Relaxed structures: GaAs0.5Sb0.5/In0.5Ga0.5As on In0.9375Ga0.0625P(001)

Each layer is strained to the substrate's lattice, and an alloy is one quasirandom cell.

A superlattice of the two layers (As38Ga36In12Sb10), relaxed in r2SCAN:
96
Lattice="8.283 0 0 0 8.283 0 0 0 35.3194" pbc="T T T"
Ga 8.185 4.129 0.743
Ga 8.256 0.008 0.801
Ga 4.245 4.162 0.813
Ga 4.161 8.266 0.842
As 6.227 0.008 2.227
As 6.24 4.128 2.243
Sb 2.049 4.153 2.249
As 2.049 8.28 2.197
Ga 6.222 2.06 3.641
Ga 6.283 6.217 3.588
Ga 2.065 1.96 3.709
Ga 1.973 6.334 3.686
As 4.167 2.022 5.068
As 8.26 2.036 5.068
Sb 4.16 6.24 5.132
As 8.24 6.253 5.083
Ga 8.279 4.139 6.407
Ga 8.192 0.011 6.514
Ga 4.138 4.007 6.517
Ga 4.248 0.116 6.628
As 6.257 0.049 8.038
Sb 6.244 4.109 8.047
Sb 2.042 0.038 8.062
Sb 2.032 4.098 8.055
Ga 6.217 6.334 9.464
Ga 6.318 1.963 9.581
Ga 2.073 6.211 9.584
Ga 1.95 2.065 9.703
Sb 4.172 2.029 11.111
As 8.235 2.026 11.124
Sb 8.247 6.242 11.112
Sb 4.184 6.259 11.113
Ga 8.169 4.028 12.541
Ga 4.273 4.138 12.623
Ga 8.279 0.1 12.664
Ga 4.139 0.01 12.771
Sb 2.06 4.104 14.025
As 6.246 0.034 14.102
As 2.032 0.051 14.118
As 6.242 4.102 14.071
Ga 6.31 6.202 15.41
Ga 6.208 2.076 15.537
Ga 1.961 6.282 15.472
Ga 2.086 2.017 15.626
As 8.255 2.136 16.935
Sb 4.152 6.23 16.911
As 8.261 6.151 16.897
As 4.179 2.049 17.002
Ga 4.154 4.079 18.412
Ga 8.263 4.152 18.353
In 8.245 8.274 18.448
Ga 4.188 0.057 18.466
As 2.056 4.127 19.723
As 6.219 4.205 19.804
As 2.178 0.022 19.857
As 6.11 8.212 19.977
Ga 6.167 6.158 21.339
In 2.098 2.118 21.404
In 6.194 2.119 21.419
In 2.109 6.173 21.361
As 8.169 6.204 22.769
As 0.009 2.067 22.948
As 4.252 6.1 22.895
As 4.143 2.185 23.036
Ga 4.185 4.186 24.447
In 8.249 4.191 24.443
In 4.18 8.244 24.438
In 8.238 8.223 24.445
As 2.18 4.25 25.864
As 6.11 4.149 25.982
As 2.07 8.169 25.981
As 6.206 0.003 26.098
In 2.107 2.106 27.392
Ga 6.172 2.112 27.418
Ga 2.115 6.168 27.386
Ga 6.179 6.181 27.404
As 0.007 6.102 28.71
As 8.181 2.19 28.821
As 4.144 6.203 28.827
As 4.242 2.073 28.942
Ga 8.242 4.187 30.249
In 8.262 8.251 30.22
Ga 4.173 4.18 30.27
Ga 4.175 8.238 30.258
As 2.064 4.153 31.577
As 6.21 4.258 31.702
As 6.128 8.163 31.739
As 2.167 8.278 31.657
In 2.102 2.098 33.2
In 6.179 2.068 33.17
In 2.082 6.19 33.225
Ga 6.198 6.214 33.229
As 8.265 2.055 34.734
As 4.242 6.208 34.738
As 8.18 6.222 34.706
As 4.158 2.074 34.82
